Relaxed structures from a DFT study of the etch step (*O)2SiF(OH) + HF(g) + HF(g) → (*O)2SiF2 + HF(g) + H2O(g) (HF replacing OH, with a second HF as the proton's relay) on amorphous SiO2 with 4.1 OH per nm²

They can include metastable forms and reference structures, such as a clean host or a free molecule. Learned potentials proposed many of the starting structures, and made any amorphous part.

A slab (F3H13O59Si29), relaxed in r2SCAN+rVV10 with the first 34 atoms held:
104
Lattice="12.0481 0 0 -0.1842 12.0409 0 0 0 25" pbc="T T F"
H 6.495 8.504 6
H 1.397 2.37 6.221
H 5.891 4.253 6.189
H 11.44 11.547 6.235
O 0.269 11.591 6.618
O 0.771 2.226 6.933
O 8.161 3.645 7.092
H 10.633 4.226 7.212
Si 6.606 3.958 7.436
Si 6.571 8.685 7.449
Si 0.771 0.764 7.654
O 7.192 10.182 7.744
H 2.94 4.14 7.884
Si 9.444 3.98 8.027
O 5.941 2.668 8.148
O 7.549 7.546 8.092
O 5.076 8.57 8.086
O 2.237 0.405 8.21
O 6.488 5.182 8.481
O 9.145 0.083 8.704
O 11.695 0.874 8.784
O 9.067 5.368 8.81
O 3.884 10.753 8.875
O 9.703 2.679 8.951
Si 7.654 6.183 8.968
Si 7.948 10.878 9.001
Si 3.326 0.06 9.347
Si 10.2 1.178 9.301
Si 4.285 9.267 9.312
O 8.806 9.659 9.647
O 2.968 8.441 9.835
O 6.863 11.426 10.101
O 5.329 9.28 10.562
O 2.308 11.819 10.685
Si 3.011 4.298 9.33
O 3.016 5.894 9.465
O 4.472 1.163 9.658
Si 5.358 2.515 9.661
O 4.38 3.746 9.988
O 1.8 3.595 10.148
O 7.307 6.458 10.52
Si 2.851 7.023 10.577
O 6.534 2.624 10.784
O 10.342 1.091 10.902
Si 9.184 9.481 11.223
O 1.409 6.79 11.283
O 10.662 10.015 11.509
O 11.734 3.276 11.553
O 4.131 7.038 11.586
O 9.045 3.175 11.746
Si 1.303 3.315 11.668
O 8.993 7.969 11.749
Si 7.086 11.498 11.707
Si 10.458 2.359 11.915
Si 4.962 8.407 11.924
Si 7.609 2.446 11.979
Si 7.648 7.088 11.958
Si 2.001 0.288 12.136
O 7.943 0.869 12.064
O 8.152 10.36 12.108
O 1.96 1.922 12.21
O 0.314 11.815 12.346
O 6.399 7.965 12.523
O 1.712 4.575 12.636
Si 1.184 6.119 12.749
O 5.835 11.337 12.713
Si 11.419 10.606 12.811
O 3.985 9.266 12.874
O 7.944 5.932 13.043
O 11.719 6.118 13.346
O 0.241 9.354 13.343
O 2.737 11.615 13.263
O 10.724 1.822 13.401
O 7.108 2.824 13.479
O 1.94 7.186 13.728
O 10.367 11.25 13.886
Si 3.359 10.288 13.971
H 7.922 10.298 14.332
F 9.409 4.256 14.364
Si 1.146 8.476 14.367
Si 5.931 11.329 14.371
Si 10.302 0.712 14.497
Si 8.629 5.641 14.457
O 8.755 1.047 14.844
Si 7.375 1.895 14.807
O 6.19 0.815 14.889
Si 11.328 6.476 14.911
O 9.721 6.747 14.879
O 2.276 9.499 14.89
O 7.141 10.398 14.883
O 4.547 10.748 14.945
O 0.083 7.806 15.398
O 7.57 5.512 15.69
O 11.213 0.812 15.822
H 11.344 4.421 15.814
H 7.189 4.605 15.786
O 11.74 5.29 15.924
O 7.309 2.904 16.084
H 10.994 1.477 16.48
H 8.087 2.851 16.664
H 8.326 5.607 17.027
F 9.811 3.252 17.217
H 9.574 4.13 17.542
F 8.898 5.452 17.804

A slab (F3H13O59Si29), relaxed in r2SCAN+rVV10 with the first 34 atoms held:
104
Lattice="12.0481 0 0 -0.1842 12.0409 0 0 0 25" pbc="T T F"
H 6.495 8.504 6
H 1.397 2.37 6.221
H 5.891 4.253 6.189
H 11.44 11.547 6.235
O 0.269 11.591 6.618
O 0.771 2.226 6.933
O 8.161 3.645 7.092
H 10.633 4.226 7.212
Si 6.606 3.958 7.436
Si 6.571 8.685 7.449
Si 0.771 0.764 7.654
O 7.192 10.182 7.744
H 2.94 4.14 7.884
Si 9.444 3.98 8.027
O 5.941 2.668 8.148
O 7.549 7.546 8.092
O 5.076 8.57 8.086
O 2.237 0.405 8.21
O 6.488 5.182 8.481
O 9.145 0.083 8.704
O 11.695 0.874 8.784
O 9.067 5.368 8.81
O 3.884 10.753 8.875
O 9.703 2.679 8.951
Si 7.654 6.183 8.968
Si 7.948 10.878 9.001
Si 3.326 0.06 9.347
Si 10.2 1.178 9.301
Si 4.285 9.267 9.312
O 8.806 9.659 9.647
O 2.968 8.441 9.835
O 6.863 11.426 10.101
O 5.329 9.28 10.562
O 2.308 11.819 10.685
Si 3.016 4.287 9.324
O 3.02 5.885 9.451
O 4.473 1.163 9.661
Si 5.363 2.515 9.664
O 4.384 3.747 9.989
O 1.808 3.56 10.123
O 7.329 6.424 10.541
Si 2.853 7.014 10.56
O 6.539 2.64 10.783
O 10.345 1.097 10.903
O 1.401 6.773 11.243
Si 9.194 9.503 11.217
O 11.749 3.266 11.544
O 10.67 10.036 11.505
Si 1.319 3.289 11.648
O 4.134 7.027 11.571
O 9.052 3.192 11.749
O 9.018 7.982 11.71
Si 7.093 11.497 11.716
Si 10.46 2.369 11.91
Si 4.959 8.399 11.914
O 7.941 0.878 12.035
Si 7.616 2.455 11.98
Si 7.678 7.111 11.951
Si 1.997 0.27 12.138
O 8.154 10.359 12.1
O 1.967 1.903 12.212
O 0.313 11.8 12.358
O 6.405 7.974 12.511
O 1.756 4.556 12.591
Si 1.181 6.081 12.699
O 5.852 11.335 12.749
Si 11.401 10.607 12.83
O 3.983 9.237 12.88
O 8.03 6.094 13.164
O 11.713 6.019 13.289
O 2.719 11.576 13.263
O 10.705 1.862 13.412
O 0.171 9.332 13.393
O 7.124 2.829 13.479
O 1.91 7.159 13.684
O 10.363 11.271 13.894
Si 3.326 10.245 13.971
Si 1.089 8.41 14.363
Si 5.889 11.372 14.403
Si 10.274 0.736 14.489
Si 8.382 6.464 14.692
O 8.699 0.976 14.776
Si 7.379 1.927 14.83
H 7.621 8.747 14.814
O 6.172 0.846 14.931
Si 11.461 6.198 14.911
O 2.237 9.436 14.876
O 4.513 10.733 14.938
O 7.104 10.432 14.951
O 9.866 6.075 15.137
O 8.264 8.043 15.06
O 0.037 7.65 15.357
H 7.826 10.875 15.427
F 7.382 5.644 15.605
O 11.19 1.036 15.785
H 11.926 4.167 15.774
O 0.184 5.077 15.772
H 7.24 3.811 16.034
O 7.448 2.876 16.117
H 9.009 8.447 16.281
H 10.957 0.533 16.571
F 9.177 11.137 16.751
H 9.355 10.216 16.978
F 9.475 8.754 17.087

A slab (F3H13O59Si29), relaxed in r2SCAN+rVV10 with the first 34 atoms held:
104
Lattice="12.0481 0 0 -0.1842 12.0409 0 0 0 25" pbc="T T F"
H 6.495 8.504 6
H 1.397 2.37 6.221
H 5.891 4.253 6.189
H 11.44 11.547 6.235
O 0.269 11.591 6.618
O 0.771 2.226 6.933
O 8.161 3.645 7.092
H 10.633 4.226 7.212
Si 6.606 3.958 7.436
Si 6.571 8.685 7.449
Si 0.771 0.764 7.654
O 7.192 10.182 7.744
H 2.94 4.14 7.884
Si 9.444 3.98 8.027
O 5.941 2.668 8.148
O 7.549 7.546 8.092
O 5.076 8.57 8.086
O 2.237 0.405 8.21
O 6.488 5.182 8.481
O 9.145 0.083 8.704
O 11.695 0.874 8.784
O 9.067 5.368 8.81
O 3.884 10.753 8.875
O 9.703 2.679 8.951
Si 7.654 6.183 8.968
Si 7.948 10.878 9.001
Si 3.326 0.06 9.347
Si 10.2 1.178 9.301
Si 4.285 9.267 9.312
O 8.806 9.659 9.647
O 2.968 8.441 9.835
O 6.863 11.426 10.101
O 5.329 9.28 10.562
O 2.308 11.819 10.685
Si 3.011 4.299 9.331
O 3.005 5.893 9.476
O 4.471 1.164 9.659
Si 5.36 2.516 9.663
O 4.382 3.749 9.986
O 1.803 3.588 10.147
O 7.305 6.463 10.516
Si 2.845 7.026 10.586
O 6.535 2.624 10.789
O 10.348 1.093 10.9
Si 9.184 9.483 11.221
O 1.406 6.796 11.303
O 10.662 10.021 11.499
O 11.737 3.28 11.553
O 4.129 7.042 11.59
Si 1.306 3.316 11.669
O 9 7.972 11.745
Si 7.089 11.502 11.707
O 9.05 3.175 11.752
Si 10.463 2.36 11.915
Si 4.967 8.406 11.926
Si 7.614 2.443 11.983
Si 7.657 7.087 11.954
Si 2.004 0.291 12.134
O 7.958 0.868 12.051
O 8.151 10.359 12.11
O 1.962 1.923 12.213
O 0.317 11.817 12.345
O 6.406 7.961 12.522
O 1.721 4.574 12.635
O 5.842 11.358 12.724
Si 1.187 6.114 12.769
Si 11.429 10.598 12.797
O 3.999 9.27 12.882
O 7.974 5.927 13.022
O 0.262 9.348 13.315
O 2.737 11.62 13.264
O 10.741 1.809 13.394
O 11.732 6.103 13.389
O 7.114 2.808 13.485
O 1.953 7.182 13.742
O 10.39 11.229 13.897
Si 3.367 10.295 13.97
H 7.899 10.263 14.309
F 9.375 4.24 14.39
Si 1.151 8.475 14.359
Si 5.938 11.341 14.383
Si 10.32 0.704 14.49
Si 8.616 5.633 14.457
O 8.777 1.038 14.833
Si 7.405 1.898 14.824
O 6.217 0.818 14.924
Si 11.324 6.473 14.95
O 9.712 6.726 14.906
O 2.272 9.511 14.887
O 7.137 10.388 14.883
O 4.545 10.768 14.949
O 0.074 7.83 15.389
O 7.483 5.539 15.627
O 11.172 0.914 15.843
H 7.157 4.616 15.768
O 11.748 5.328 15.99
H 11.827 0.27 16.111
O 7.351 2.92 16.089
H 11.168 4.594 16.22
H 8.152 2.979 16.636
H 7.985 5.933 17.025
F 9.614 3.846 17.361
H 9.236 4.661 17.707
F 8.437 5.938 17.889

A slab (F3H13O59Si29), relaxed in r2SCAN+rVV10 with the first 34 atoms held:
104
Lattice="12.0481 0 0 -0.1842 12.0409 0 0 0 25" pbc="T T F"
H 6.495 8.504 6
H 1.397 2.37 6.221
H 5.891 4.253 6.189
H 11.44 11.547 6.235
O 0.269 11.591 6.618
O 0.771 2.226 6.933
O 8.161 3.645 7.092
H 10.633 4.226 7.212
Si 6.606 3.958 7.436
Si 6.571 8.685 7.449
Si 0.771 0.764 7.654
O 7.192 10.182 7.744
H 2.94 4.14 7.884
Si 9.444 3.98 8.027
O 5.941 2.668 8.148
O 7.549 7.546 8.092
O 5.076 8.57 8.086
O 2.237 0.405 8.21
O 6.488 5.182 8.481
O 9.145 0.083 8.704
O 11.695 0.874 8.784
O 9.067 5.368 8.81
O 3.884 10.753 8.875
O 9.703 2.679 8.951
Si 7.654 6.183 8.968
Si 7.948 10.878 9.001
Si 3.326 0.06 9.347
Si 10.2 1.178 9.301
Si 4.285 9.267 9.312
O 8.806 9.659 9.647
O 2.968 8.441 9.835
O 6.863 11.426 10.101
O 5.329 9.28 10.562
O 2.308 11.819 10.685
Si 3.008 4.298 9.329
O 3.003 5.894 9.459
O 4.473 1.166 9.662
Si 5.363 2.52 9.673
O 4.379 3.751 9.984
O 1.799 3.594 10.151
O 7.33 6.428 10.537
Si 2.838 7.021 10.574
O 6.513 2.643 10.833
O 10.338 1.09 10.902
Si 9.21 9.492 11.211
O 1.392 6.786 11.273
O 10.7 10.011 11.466
O 11.73 3.26 11.554
O 4.125 7.027 11.577
Si 1.298 3.313 11.67
O 9.007 7.981 11.731
Si 7.109 11.49 11.706
O 9.04 3.187 11.764
Si 10.445 2.358 11.914
Si 4.943 8.403 11.91
O 7.942 0.871 12.038
Si 7.609 2.445 12.019
Si 7.655 7.113 11.953
Si 2.022 0.294 12.141
O 8.199 10.381 12.1
O 1.97 1.927 12.216
O 0.335 11.817 12.351
O 6.398 8.002 12.488
O 1.679 4.578 12.639
Si 1.152 6.123 12.742
O 5.872 11.301 12.731
O 3.946 9.272 12.826
Si 11.461 10.577 12.773
O 7.955 6.079 13.165
O 11.685 6.146 13.348
O 0.285 9.322 13.281
O 2.764 11.63 13.274
O 10.686 1.82 13.408
O 7.193 2.763 13.56
O 1.939 7.175 13.709
O 10.415 11.187 13.871
Si 3.357 10.272 13.955
Si 1.157 8.465 14.349
Si 5.945 11.278 14.381
Si 10.335 0.648 14.462
Si 8.192 6.459 14.719
O 8.758 0.819 14.783
H 8.04 10.654 14.787
O 6.235 0.735 14.938
Si 7.447 1.8 14.873
Si 11.301 6.492 14.917
O 2.271 9.499 14.882
O 7.151 10.291 14.889
O 4.575 10.657 14.93
O 9.723 6.82 14.993
F 4.654 7.115 15.034
H 7.239 8.551 15.09
H 5.588 7.264 15.208
O 7.167 7.587 15.275
O 0.085 7.824 15.382
F 7.798 5.191 15.575
H 3.313 6.213 15.716
O 11.267 0.76 15.772
O 11.628 5.247 15.891
F 2.595 5.756 16.111
O 7.512 2.635 16.233
H 7.549 3.594 16.196
H 0.491 5.206 16.207
H 11.286 1.586 16.261

A slab (F2H10O58Si29), relaxed in r2SCAN+rVV10 with the first 34 atoms held:
99
Lattice="12.0481 0 0 -0.1842 12.0409 0 0 0 25" pbc="T T F"
H 6.495 8.504 6
H 1.397 2.37 6.221
H 5.891 4.253 6.189
H 11.44 11.547 6.235
O 0.269 11.591 6.618
O 0.771 2.226 6.933
O 8.161 3.645 7.092
H 10.633 4.226 7.212
Si 6.606 3.958 7.436
Si 6.571 8.685 7.449
Si 0.771 0.764 7.654
O 7.192 10.182 7.744
H 2.94 4.14 7.884
Si 9.444 3.98 8.027
O 5.941 2.668 8.148
O 7.549 7.546 8.092
O 5.076 8.57 8.086
O 2.237 0.405 8.21
O 6.488 5.182 8.481
O 9.145 0.083 8.704
O 11.695 0.874 8.784
O 9.067 5.368 8.81
O 3.884 10.753 8.875
O 9.703 2.679 8.951
Si 7.654 6.183 8.968
Si 7.948 10.878 9.001
Si 3.326 0.06 9.347
Si 10.2 1.178 9.301
Si 4.285 9.267 9.312
O 8.806 9.659 9.647
O 2.968 8.441 9.835
O 6.863 11.426 10.101
O 5.329 9.28 10.562
O 2.308 11.819 10.685
Si 3.008 4.296 9.331
O 3 5.892 9.473
O 4.47 1.165 9.658
Si 5.36 2.517 9.665
O 4.379 3.749 9.986
O 1.799 3.59 10.149
O 7.311 6.461 10.518
Si 2.848 7.025 10.581
O 6.529 2.63 10.796
O 10.344 1.094 10.901
Si 9.19 9.488 11.219
O 1.408 6.802 11.299
O 10.672 10.019 11.494
O 11.731 3.278 11.556
O 4.132 7.036 11.586
Si 1.3 3.312 11.669
O 9.006 7.975 11.744
Si 7.091 11.5 11.708
O 9.042 3.179 11.755
Si 10.453 2.361 11.916
Si 4.969 8.403 11.923
Si 7.605 2.446 11.996
Si 7.664 7.092 11.952
Si 2.006 0.288 12.137
O 7.946 0.872 12.054
O 8.161 10.366 12.103
O 1.961 1.922 12.213
O 0.321 11.814 12.355
O 6.406 7.953 12.521
O 1.71 4.575 12.636
O 5.844 11.334 12.721
Si 1.181 6.115 12.757
Si 11.419 10.604 12.802
O 3.989 9.257 12.874
O 7.994 5.932 13.022
O 0.241 9.346 13.329
O 2.749 11.616 13.26
O 10.723 1.815 13.398
O 11.715 6.11 13.365
O 7.113 2.816 13.498
O 1.932 7.175 13.75
O 10.357 11.234 13.875
Si 3.372 10.289 13.966
Si 1.146 8.486 14.36
Si 5.946 11.325 14.381
Si 10.294 0.7 14.484
F 9.325 4.221 14.455
Si 8.626 5.632 14.455
H 7.989 10.398 14.45
O 8.749 1.016 14.828
Si 7.383 1.903 14.848
O 6.206 0.802 14.903
Si 11.339 6.479 14.925
O 9.729 6.701 14.929
O 2.278 9.504 14.883
O 7.134 10.363 14.89
O 4.558 10.735 14.945
O 0.078 7.83 15.404
F 7.464 5.575 15.521
O 11.229 0.767 15.798
O 11.735 5.25 15.902
H 7.084 3.735 16.113
O 7.361 2.818 16.167
H 11.144 1.533 16.369
H 0.282 5.442 16.628
